Relaxed structures from a DFT study of HBr adsorbed on 4H-SiC(0001), with one H on each top Si atom

They can include metastable forms and reference structures, such as a clean host or a free molecule. Learned potentials proposed many of the starting structures, and made any amorphous part.

A slab (BrC48H25Si48), relaxed in r2SCAN+rVV10 with the first 36 atoms held:
122
Lattice="10.6518 0 0 -5.3259 9.2248 0 0 0 28" pbc="T T F"
H 0 0 5
H 5.326 0 5
H 2.663 1.537 5
H 7.989 1.537 5
H 0 3.075 5
H 5.326 3.075 5
H -2.663 4.612 5
H 2.663 4.612 5
H 0 6.15 5
H 5.326 6.15 5
H -2.663 7.687 5
H 2.663 7.687 5
C 0 0 6.098
C 5.326 0 6.098
C 2.663 1.537 6.098
C 7.989 1.537 6.098
C 0 3.075 6.098
C 5.326 3.075 6.098
C -2.663 4.612 6.098
C 2.663 4.612 6.098
C 0 6.15 6.098
C 5.326 6.15 6.098
C -2.663 7.687 6.098
C 2.663 7.687 6.098
Si 3.551 0 6.729
Si 8.877 0 6.729
Si 0.888 1.537 6.729
Si 6.213 1.537 6.729
Si -1.775 3.075 6.729
Si 3.551 3.075 6.729
Si 0.888 4.612 6.729
Si 6.213 4.612 6.729
Si -1.775 6.15 6.729
Si 3.551 6.15 6.729
Si -4.438 7.687 6.729
Si 0.888 7.687 6.729
C 3.551 0 8.617
C 8.877 0 8.617
C 0.888 1.537 8.617
C 6.214 1.537 8.617
C -1.775 3.075 8.617
C 3.551 3.075 8.617
C 0.888 4.612 8.617
C 6.214 4.612 8.617
C -1.775 6.15 8.617
C 3.551 6.15 8.617
C -4.438 7.687 8.617
C 0.888 7.687 8.617
Si 0 0 9.246
Si 5.326 0 9.246
Si 2.663 1.537 9.246
Si 7.989 1.537 9.246
Si 0 3.075 9.246
Si 5.326 3.075 9.246
Si -2.663 4.612 9.246
Si 2.663 4.612 9.246
Si 0 6.15 9.245
Si 5.326 6.15 9.246
Si -2.663 7.687 9.246
Si 2.663 7.687 9.246
C 0 0 11.13
C 5.326 0 11.129
C 2.663 1.537 11.129
C 7.989 1.537 11.129
C 0 3.075 11.129
C 5.326 3.075 11.13
C -2.663 4.612 11.129
C 2.663 4.612 11.129
C 0 6.15 11.129
C 5.326 6.15 11.13
C -2.663 7.687 11.129
C 2.663 7.687 11.129
Si 1.775 0 11.765
Si 7.102 0 11.765
Si -0.888 1.537 11.764
Si 4.438 1.537 11.765
Si 1.776 3.075 11.764
Si 7.101 3.075 11.764
Si -0.888 4.612 11.762
Si 4.438 4.612 11.765
Si -3.551 6.15 11.764
Si 1.776 6.15 11.762
Si -0.888 7.688 11.762
Si 4.439 7.687 11.765
C 1.776 0 13.657
C 7.102 0 13.657
C -0.888 1.537 13.656
C 4.438 1.537 13.657
C 1.776 3.075 13.655
C 7.101 3.075 13.656
C -0.888 4.612 13.656
C 4.438 4.612 13.658
C -3.551 6.15 13.656
C 1.776 6.15 13.655
C -0.888 7.688 13.655
C 4.438 7.687 13.657
Si 0 0 14.275
Si 5.327 0 14.274
Si 2.663 1.537 14.275
Si 7.989 1.538 14.275
Si 0.001 3.073 14.272
Si 5.326 3.075 14.275
Si 2.663 4.611 14.274
Si 7.987 4.612 14.273
Si 5.326 6.15 14.275
Si 0 6.15 14.259
Si -2.664 7.686 14.273
Si 2.664 7.688 14.274
H -0.001 0.001 15.765
H 2.662 1.539 15.764
H 7.99 1.54 15.765
H 0.002 3.075 15.761
H 5.327 3.074 15.765
H -2.661 4.615 15.764
H 2.655 4.614 15.764
H 0.004 6.157 15.756
H 5.328 6.15 15.765
H -2.659 7.682 15.764
H 2.66 7.685 15.764
H 0 9.221 15.764
H -0.505 5.12 17.426
Br -0.609 4.455 18.68

A slab (BrC48H25Si48), relaxed in r2SCAN+rVV10 with the first 36 atoms held:
122
Lattice="10.6518 0 0 -5.3259 9.2248 0 0 0 28" pbc="T T F"
H 0 0 5
H 5.326 0 5
H 2.663 1.537 5
H 7.989 1.537 5
H 0 3.075 5
H 5.326 3.075 5
H -2.663 4.612 5
H 2.663 4.612 5
H 0 6.15 5
H 5.326 6.15 5
H -2.663 7.687 5
H 2.663 7.687 5
C 0 0 6.098
C 5.326 0 6.098
C 2.663 1.537 6.098
C 7.989 1.537 6.098
C 0 3.075 6.098
C 5.326 3.075 6.098
C -2.663 4.612 6.098
C 2.663 4.612 6.098
C 0 6.15 6.098
C 5.326 6.15 6.098
C -2.663 7.687 6.098
C 2.663 7.687 6.098
Si 3.551 0 6.729
Si 8.877 0 6.729
Si 0.888 1.537 6.729
Si 6.213 1.537 6.729
Si -1.775 3.075 6.729
Si 3.551 3.075 6.729
Si 0.888 4.612 6.729
Si 6.213 4.612 6.729
Si -1.775 6.15 6.729
Si 3.551 6.15 6.729
Si -4.438 7.687 6.729
Si 0.888 7.687 6.729
C 3.551 0 8.617
C 8.877 0 8.617
C 0.888 1.537 8.617
C 6.214 1.537 8.617
C -1.775 3.075 8.617
C 3.551 3.075 8.617
C 0.888 4.612 8.617
C 6.214 4.612 8.617
C -1.775 6.15 8.617
C 3.551 6.15 8.617
C -4.438 7.687 8.617
C 0.888 7.687 8.617
Si 0 0 9.246
Si 5.326 0 9.246
Si 2.663 1.537 9.246
Si 7.989 1.537 9.245
Si 0 3.075 9.246
Si 5.326 3.075 9.245
Si -2.663 4.612 9.245
Si 2.663 4.612 9.246
Si 0 6.15 9.246
Si 5.326 6.15 9.246
Si -2.663 7.687 9.246
Si 2.663 7.687 9.246
C 0 0 11.13
C 5.326 0 11.129
C 2.663 1.537 11.129
C 7.989 1.537 11.129
C 0 3.075 11.129
C 5.326 3.075 11.129
C -2.663 4.613 11.129
C 2.663 4.612 11.129
C 0 6.15 11.13
C 5.326 6.15 11.129
C -2.663 7.687 11.129
C 2.663 7.687 11.129
Si 1.775 0 11.765
Si 7.102 0 11.764
Si -0.887 1.537 11.764
Si 4.438 1.537 11.762
Si 1.775 3.075 11.764
Si 7.102 3.075 11.761
Si -0.887 4.612 11.765
Si 4.438 4.613 11.762
Si -3.55 6.15 11.764
Si 1.775 6.15 11.765
Si -0.888 7.687 11.764
Si 4.438 7.688 11.765
C 1.776 0 13.657
C 7.101 0 13.655
C -0.887 1.538 13.656
C 4.438 1.537 13.654
C 1.776 3.075 13.656
C 7.102 3.075 13.654
C -0.888 4.612 13.657
C 4.438 4.613 13.655
C -3.55 6.15 13.656
C 1.776 6.15 13.657
C -0.888 7.687 13.656
C 4.438 7.687 13.657
Si 0 0 14.275
Si 5.327 -0.001 14.272
Si 2.663 1.538 14.274
Si 7.989 1.537 14.272
Si 0 3.075 14.275
Si 5.326 3.075 14.258
Si -2.663 4.612 14.273
Si 2.662 4.612 14.274
Si 0 6.15 14.275
Si 5.326 6.151 14.274
Si -2.663 7.687 14.275
Si 2.663 7.688 14.275
H 0 0 15.765
H 5.325 0.003 15.762
H 2.67 1.539 15.764
H 7.985 1.541 15.763
H 0 3.074 15.764
H 5.321 3.084 15.754
H 2.666 4.612 15.764
H 7.984 4.607 15.764
H 0 6.149 15.765
H 5.326 6.147 15.764
H -2.663 7.687 15.764
H 2.662 7.689 15.765
H 5.915 2.117 17.413
Br 6.199 1.527 18.676
